Relaxed surfaces of CaV3O7 (Pnma)

Miller indices refer to the conventional cell with roughly a = 10.4 Å, b = 10.4 Å, c = 5.3 Å. A slab's termination, or an adsorbate's site, needn't be the most stable one. Unless it was free, the lattice is the bulk crystal's, which may come from another functional.

A (201) slab with O added as an adsorbate (8 Ca, 57 O and 24 V atoms, net moment 4 μB), relaxed in r2SCAN+U with the first 24 atoms held:
89
Lattice="10.3444 0 0 0 14.8964 0 0 0 23.9531" pbc="T T F"
O 7.759 10.843 6.359
O 7.759 2.92 6.761
O 6.368 13.343 7.165
O 9.15 13.344 7.165
Ca 7.758 0.377 7.304
O 6.367 5.541 7.399
O 9.149 5.541 7.399
V 7.759 11.974 7.476
Ca 7.758 7.496 7.702
V 7.758 4.183 7.773
O 5.866 8.806 8.092
O 9.651 8.805 8.092
O 5.874 1.192 8.283
O 9.641 1.192 8.283
V 0.055 12.739 8.333
V 5.116 12.739 8.333
V 0.082 5.02 8.579
V 5.09 5.02 8.579
O 1.171 11.131 8.59
O 4.001 11.131 8.59
O 6.453 11.548 8.939
O 9.063 11.547 8.939
O 1.182 3.426 8.957
O 3.99 3.426 8.958
O 9.054 3.843 9.25
O 0.91 6.262 9.243
V 5.398 9.92 9.184
V 10.115 9.92 9.183
O 6.456 3.864 9.274
O 0.761 13.804 9.349
O 4.339 6.233 9.374
O 4.421 13.8 9.36
V 5.405 2.204 9.479
V 10.121 2.203 9.472
V 2.586 10.74 9.866
O 7.726 7.108 10.02
V 2.591 2.99 10.212
Ca 2.585 7.332 10.248
O 1.246 9.319 10.304
O 3.925 9.313 10.31
O 7.756 14.189 10.502
Ca 2.587 14.404 10.537
O 1.241 1.586 10.602
O 3.936 1.586 10.601
O 6.414 9.585 10.859
O 9.089 9.582 10.85
Ca 7.757 11.695 10.909
O 9.107 1.861 11.145
O 2.586 11.863 11.051
O 6.432 1.87 11.152
Ca 7.816 3.888 11.219
V 7.762 8.188 11.251
O 2.616 4.082 11.433
V 7.765 0.452 11.642
O 9.762 4.985 11.803
O 5.91 4.954 12.016
V 0.243 8.943 11.951
V 4.947 8.94 11.957
O 3.924 7.253 12.147
O 1.366 7.396 12.224
O 5.966 12.271 12.173
O 9.552 12.281 12.157
V 0.234 1.279 12.279
V 4.947 1.283 12.274
O 9.222 7.68 12.436
O 1.264 14.529 12.457
O 3.901 14.54 12.458
O 6.365 7.75 12.569
O 6.327 0.074 12.916
O 9.198 0.071 12.926
V 5.307 6.181 12.887
V 9.972 6.041 13.056
O 4.427 9.931 13.133
O 0.675 9.963 13.142
V 5.229 13.365 13.142
V 10.282 13.361 13.145
O 0.726 2.389 13.368
O 4.468 2.401 13.363
V 2.519 6.891 13.553
Ca 2.585 3.679 13.72
V 2.585 14.157 13.923
O 1.268 5.643 13.972
O 3.899 5.715 14.026
Ca 2.558 10.881 14.008
O 8.852 5.655 14.132
O 1.209 12.783 14.288
O 3.957 12.778 14.277
O 2.527 8.125 14.578
O 2.592 0.421 15.006

A (201) slab with O added as an adsorbate (8 Ca, 57 O and 24 V atoms, net moment 2 μB), relaxed in r2SCAN+U with the first 24 atoms held:
89
Lattice="10.3444 0 0 0 14.8964 0 0 0 23.9531" pbc="T T F"
O 7.759 10.843 6.359
O 7.759 2.92 6.761
O 6.368 13.343 7.165
O 9.15 13.344 7.165
Ca 7.758 0.377 7.304
O 6.367 5.541 7.399
O 9.149 5.541 7.399
V 7.759 11.974 7.476
Ca 7.758 7.496 7.702
V 7.758 4.183 7.773
O 5.866 8.806 8.092
O 9.651 8.805 8.092
O 5.874 1.192 8.283
O 9.641 1.192 8.283
V 0.055 12.739 8.333
V 5.116 12.739 8.333
V 0.082 5.02 8.579
V 5.09 5.02 8.579
O 1.171 11.131 8.59
O 4.001 11.131 8.59
O 6.453 11.548 8.939
O 9.063 11.547 8.939
O 1.182 3.426 8.957
O 3.99 3.426 8.958
O 1.148 6.251 8.807
O 9.016 3.786 9.204
V 5.398 9.917 9.183
V 10.108 9.921 9.18
O 6.45 3.877 9.275
O 4.428 6.247 9.428
O 0.775 13.791 9.354
O 4.413 13.788 9.367
V 5.416 2.219 9.472
V 10.12 2.207 9.462
V 2.584 10.727 9.871
O 7.715 7.073 10.002
Ca 2.592 7.315 10.124
V 2.596 2.995 10.201
O 1.241 9.32 10.284
O 3.912 9.303 10.291
O 7.762 14.189 10.478
Ca 2.593 14.463 10.512
O 1.254 1.589 10.593
O 3.948 1.593 10.594
O 9.074 9.539 10.847
O 6.401 9.548 10.86
Ca 7.754 11.693 10.914
O 6.448 1.885 11.138
O 9.101 1.883 11.137
O 10.149 5.195 11.087
O 2.584 11.777 11.142
Ca 7.878 3.95 11.227
V 7.739 8.142 11.237
O 2.63 4.062 11.44
V 7.761 0.466 11.609
O 5.827 4.896 11.903
V 0.234 8.885 11.919
V 4.929 8.873 11.939
O 3.894 7.202 12.099
O 1.368 7.35 12.071
O 9.569 12.275 12.149
V 0.223 1.291 12.248
O 5.941 12.262 12.16
V 4.969 1.301 12.255
O 9.231 7.565 12.385
O 1.27 14.551 12.422
O 3.904 14.567 12.43
O 6.341 7.667 12.534
V 10.016 5.865 12.589
V 5.252 6.093 12.816
O 6.337 0.078 12.889
O 9.185 0.089 12.895
O 4.42 9.847 13.134
O 0.652 9.888 13.126
V 5.23 13.389 13.116
V 10.274 13.394 13.118
O 8.716 5.061 13.186
O 0.662 2.418 13.34
O 4.514 2.405 13.366
V 2.455 6.755 13.423
Ca 2.55 11.036 13.631
Ca 2.582 3.572 13.715
O 1.131 5.494 13.705
O 3.819 5.589 13.933
V 2.582 14.23 13.895
O 3.946 12.839 14.246
O 1.207 12.85 14.259
O 2.41 7.894 14.525
O 2.58 0.538 14.936

A (201) slab with O2H added as an adsorbate (8 Ca, 1 H, 58 O and 24 V atoms, net moment 1 μB), relaxed in r2SCAN+U with the first 24 atoms held:
91
Lattice="10.3444 0 0 0 14.8964 0 0 0 23.9531" pbc="T T F"
O 7.759 10.843 6.359
O 7.759 2.92 6.761
O 6.368 13.343 7.165
O 9.15 13.344 7.165
Ca 7.758 0.377 7.304
O 6.367 5.541 7.399
O 9.149 5.541 7.399
V 7.759 11.974 7.476
Ca 7.758 7.496 7.702
V 7.758 4.183 7.773
O 5.866 8.806 8.092
O 9.651 8.805 8.092
O 5.874 1.192 8.283
O 9.641 1.192 8.283
V 0.055 12.739 8.333
V 5.116 12.739 8.333
V 0.082 5.02 8.579
V 5.09 5.02 8.579
O 1.171 11.131 8.59
O 4.001 11.131 8.59
O 6.453 11.548 8.939
O 9.063 11.547 8.939
O 1.182 3.426 8.957
O 3.99 3.426 8.958
V 5.403 9.92 9.186
V 10.124 9.92 9.179
O 6.446 3.865 9.274
O 9.056 3.852 9.262
O 0.925 6.231 9.288
O 4.414 13.805 9.349
O 4.39 6.227 9.426
O 0.746 13.804 9.358
V 5.394 2.198 9.479
V 10.114 2.199 9.48
V 2.588 10.739 9.863
O 7.791 7.102 10.033
V 2.582 2.99 10.21
Ca 2.631 7.32 10.289
O 1.26 9.305 10.291
O 3.936 9.319 10.323
O 7.745 14.198 10.507
Ca 2.581 14.394 10.54
O 1.239 1.585 10.603
O 3.922 1.582 10.596
O 6.44 9.579 10.847
O 9.103 9.593 10.843
Ca 7.757 11.702 10.904
O 2.584 11.88 11.027
O 6.407 1.882 11.163
O 9.089 1.869 11.153
Ca 7.756 3.873 11.207
V 7.779 8.19 11.258
O 2.573 4.095 11.42
V 7.746 0.458 11.652
O 9.594 4.993 11.947
V 0.235 8.966 11.943
V 4.963 8.966 11.968
O 5.947 5.02 12.16
O 1.272 7.303 12.15
O 5.964 12.294 12.152
O 9.527 12.28 12.183
V 0.226 1.276 12.279
V 4.917 1.286 12.282
O 3.953 7.337 12.27
O 6.347 7.71 12.513
O 9.18 7.776 12.549
O 1.264 14.53 12.464
O 3.89 14.532 12.462
O 6.309 0.088 12.929
O 9.185 0.077 12.923
V 10.24 6.176 12.876
V 5.372 6.199 13.111
O 0.734 9.993 13.098
O 4.503 9.998 13.134
V 5.223 13.365 13.142
V 10.281 13.359 13.153
O 0.707 2.396 13.366
O 4.401 2.4 13.356
V 2.56 7.05 13.64
Ca 2.542 3.739 13.708
V 2.579 14.13 13.931
O 3.886 5.666 13.979
O 1.164 5.724 14.081
Ca 2.602 10.821 14.084
O 1.202 12.76 14.288
O 3.965 12.767 14.287
O 7.76 5.94 14.537
O 2.583 8.329 14.638
O 6.336 6.067 14.66
O 2.573 0.373 15.035
H 8.024 6.447 15.318

A (201) slab with O2H added as an adsorbate (8 Ca, 1 H, 58 O and 24 V atoms, net moment 1 μB), relaxed in r2SCAN+U with the first 24 atoms held:
91
Lattice="10.3444 0 0 0 14.8964 0 0 0 23.9531" pbc="T T F"
O 7.759 10.843 6.359
O 7.759 2.92 6.761
O 6.368 13.343 7.165
O 9.15 13.344 7.165
Ca 7.758 0.377 7.304
O 6.367 5.541 7.399
O 9.149 5.541 7.399
V 7.759 11.974 7.476
Ca 7.758 7.496 7.702
V 7.758 4.183 7.773
O 5.866 8.806 8.092
O 9.651 8.805 8.092
O 5.874 1.192 8.283
O 9.641 1.192 8.283
V 0.055 12.739 8.333
V 5.116 12.739 8.333
V 0.082 5.02 8.579
V 5.09 5.02 8.579
O 1.171 11.131 8.59
O 4.001 11.131 8.59
O 6.453 11.548 8.939
O 9.063 11.547 8.939
O 1.182 3.426 8.957
O 3.99 3.426 8.958
V 5.402 9.922 9.182
V 10.121 9.919 9.182
O 6.447 3.856 9.264
O 9.064 3.867 9.276
O 4.417 13.807 9.349
O 0.845 6.211 9.401
O 4.349 6.23 9.385
O 0.75 13.807 9.352
V 5.391 2.194 9.479
V 10.114 2.199 9.482
V 2.589 10.74 9.862
O 7.781 7.099 10.034
V 2.579 2.987 10.211
Ca 2.623 7.322 10.298
O 1.258 9.308 10.295
O 3.939 9.314 10.321
O 7.751 14.196 10.507
Ca 2.582 14.39 10.54
O 1.238 1.584 10.601
O 3.919 1.581 10.598
O 6.432 9.587 10.839
O 9.101 9.587 10.85
Ca 7.758 11.694 10.907
O 2.585 11.887 11.018
O 6.405 1.873 11.157
O 9.09 1.87 11.153
Ca 7.721 3.878 11.204
V 7.772 8.184 11.264
O 2.559 4.088 11.427
V 7.752 0.455 11.652
V 0.238 8.968 11.949
V 4.966 8.97 11.973
O 5.873 5.006 12.128
O 1.301 7.323 12.166
O 5.976 12.291 12.168
O 9.544 12.282 12.165
V 0.231 1.278 12.281
V 4.922 1.277 12.281
O 9.394 4.949 12.259
O 3.979 7.313 12.281
O 6.34 7.738 12.507
O 9.195 7.745 12.534
O 1.267 14.531 12.463
O 3.897 14.525 12.462
O 6.315 0.088 12.931
O 9.189 0.079 12.925
V 10.271 6.185 12.915
V 5.359 6.182 13.127
O 0.728 9.993 13.108
O 4.48 10.002 13.131
V 10.285 13.357 13.149
V 5.23 13.362 13.153
O 0.724 2.392 13.368
O 4.421 2.393 13.361
Ca 2.571 3.729 13.722
V 2.578 7.059 13.656
V 2.583 14.127 13.93
O 3.877 5.664 14.011
O 1.179 5.723 14.096
Ca 2.601 10.814 14.116
O 1.205 12.76 14.286
O 3.967 12.765 14.292
O 6.575 6.343 14.488
O 2.605 8.334 14.656
H 7.179 4.591 14.839
O 2.58 0.375 15.029
O 6.33 5.025 15.02

A (201) slab with O2H added as an adsorbate (8 Ca, 1 H, 58 O and 24 V atoms, net moment 1 μB), relaxed in r2SCAN+U with the first 24 atoms held:
91
Lattice="10.3444 0 0 0 14.8964 0 0 0 23.9531" pbc="T T F"
O 7.759 10.843 6.359
O 7.759 2.92 6.761
O 6.368 13.343 7.165
O 9.15 13.344 7.165
Ca 7.758 0.377 7.304
O 6.367 5.541 7.399
O 9.149 5.541 7.399
V 7.759 11.974 7.476
Ca 7.758 7.496 7.702
V 7.758 4.183 7.773
O 5.866 8.806 8.092
O 9.651 8.805 8.092
O 5.874 1.192 8.283
O 9.641 1.192 8.283
V 0.055 12.739 8.333
V 5.116 12.739 8.333
V 0.082 5.02 8.579
V 5.09 5.02 8.579
O 1.171 11.131 8.59
O 4.001 11.131 8.59
O 6.453 11.548 8.939
O 9.063 11.547 8.939
O 1.182 3.426 8.957
O 3.99 3.426 8.958
V 5.401 9.921 9.184
V 10.124 9.92 9.179
O 6.448 3.865 9.275
O 9.057 3.854 9.264
O 0.909 6.23 9.308
O 4.416 13.806 9.349
O 4.383 6.224 9.424
O 0.744 13.805 9.357
V 5.394 2.198 9.48
V 10.114 2.199 9.48
V 2.587 10.739 9.862
O 7.788 7.106 10.023
V 2.582 2.986 10.21
Ca 2.624 7.315 10.302
O 1.256 9.307 10.301
O 3.933 9.318 10.323
O 7.745 14.194 10.505
Ca 2.581 14.392 10.539
O 1.238 1.583 10.602
O 3.922 1.578 10.594
O 6.437 9.587 10.844
O 9.102 9.592 10.845
Ca 7.758 11.711 10.904
O 2.584 11.887 11.016
O 6.407 1.877 11.159
O 9.088 1.866 11.152
Ca 7.754 3.877 11.216
V 7.772 8.2 11.242
O 2.575 4.087 11.424
V 7.747 0.454 11.65
O 9.611 4.99 11.961
V 0.232 8.968 11.952
V 4.958 8.98 11.972
O 5.943 5.016 12.167
O 1.262 7.301 12.168
O 5.974 12.286 12.168
O 9.538 12.271 12.176
V 0.226 1.27 12.277
V 4.919 1.278 12.279
O 3.953 7.345 12.28
O 6.354 7.735 12.517
O 1.264 14.523 12.461
O 3.893 14.523 12.46
O 9.16 7.778 12.566
O 6.311 0.084 12.926
O 9.185 0.07 12.918
V 10.239 6.168 12.906
V 5.357 6.197 13.115
O 0.737 9.991 13.105
O 4.485 10.006 13.136
V 5.226 13.36 13.15
V 10.283 13.353 13.152
O 0.704 2.389 13.364
O 4.406 2.392 13.353
Ca 2.545 3.719 13.718
V 2.563 7.04 13.651
H 7.775 7.212 13.941
V 2.58 14.125 13.927
O 3.901 5.643 13.983
O 1.191 5.702 14.074
Ca 2.596 10.814 14.131
O 1.203 12.756 14.289
O 3.965 12.763 14.291
O 7.747 6.352 14.404
O 6.344 6.189 14.65
O 2.577 8.317 14.649
O 2.575 0.377 15.022

A (201) slab (8 Ca, 56 O and 24 V atoms), relaxed in r2SCAN+U with the first 24 atoms held:
88
Lattice="10.3444 0 0 0 14.8964 0 0 0 23.9531" pbc="T T F"
O 7.759 10.843 6.359
O 7.759 2.92 6.761
O 6.368 13.343 7.165
O 9.15 13.344 7.165
Ca 7.758 0.377 7.304
O 6.367 5.541 7.399
O 9.149 5.541 7.399
V 7.759 11.974 7.476
Ca 7.758 7.496 7.702
V 7.758 4.183 7.773
O 5.866 8.806 8.092
O 9.651 8.805 8.092
O 5.874 1.192 8.283
O 9.641 1.192 8.283
V 0.055 12.739 8.333
V 5.116 12.739 8.333
V 0.082 5.02 8.579
V 5.09 5.02 8.579
O 1.171 11.131 8.59
O 4.001 11.131 8.59
O 6.453 11.548 8.939
O 9.063 11.547 8.939
O 1.182 3.426 8.957
O 3.99 3.426 8.958
V 5.401 9.921 9.184
V 10.116 9.921 9.184
O 6.449 3.856 9.261
O 9.066 3.854 9.26
O 4.415 13.807 9.348
O 0.844 6.229 9.372
O 4.351 6.226 9.398
O 0.754 13.806 9.351
V 5.396 2.196 9.48
V 10.12 2.196 9.48
V 2.586 10.75 9.867
O 7.759 7.102 10.036
V 2.587 2.993 10.215
Ca 2.59 7.356 10.23
O 1.246 9.329 10.307
O 3.927 9.329 10.308
O 7.758 14.186 10.513
Ca 2.585 14.397 10.54
O 1.247 1.588 10.603
O 3.925 1.587 10.602
O 6.429 9.579 10.851
O 9.088 9.579 10.851
Ca 7.759 11.692 10.909
O 2.586 11.889 11.034
O 6.415 1.858 11.151
O 9.102 1.857 11.151
Ca 7.761 3.856 11.2
V 7.759 8.172 11.277
O 2.588 4.094 11.433
V 7.758 0.449 11.653
V 0.216 8.964 11.956
V 4.957 8.965 11.958
O 6.005 4.946 12.122
O 9.541 4.946 12.082
O 1.286 7.327 12.143
O 3.89 7.328 12.147
O 5.974 12.287 12.165
O 9.545 12.286 12.165
V 0.241 1.281 12.283
V 4.931 1.281 12.283
O 6.335 7.729 12.549
O 9.184 7.725 12.544
O 1.272 14.533 12.463
O 3.9 14.533 12.462
O 6.319 0.084 12.931
O 9.197 0.083 12.931
V 5.225 6.171 12.887
V 10.298 6.167 12.876
O 0.693 9.989 13.122
O 4.479 9.99 13.122
V 5.229 13.363 13.147
V 10.288 13.362 13.147
O 0.742 2.398 13.365
O 4.429 2.396 13.365
V 2.587 7.061 13.626
Ca 2.587 3.738 13.727
V 2.586 14.134 13.931
O 1.224 5.711 14.063
O 3.952 5.714 14.068
Ca 2.586 10.829 14.066
O 1.207 12.766 14.286
O 3.966 12.766 14.285
O 2.584 8.339 14.617
O 2.586 0.378 15.034
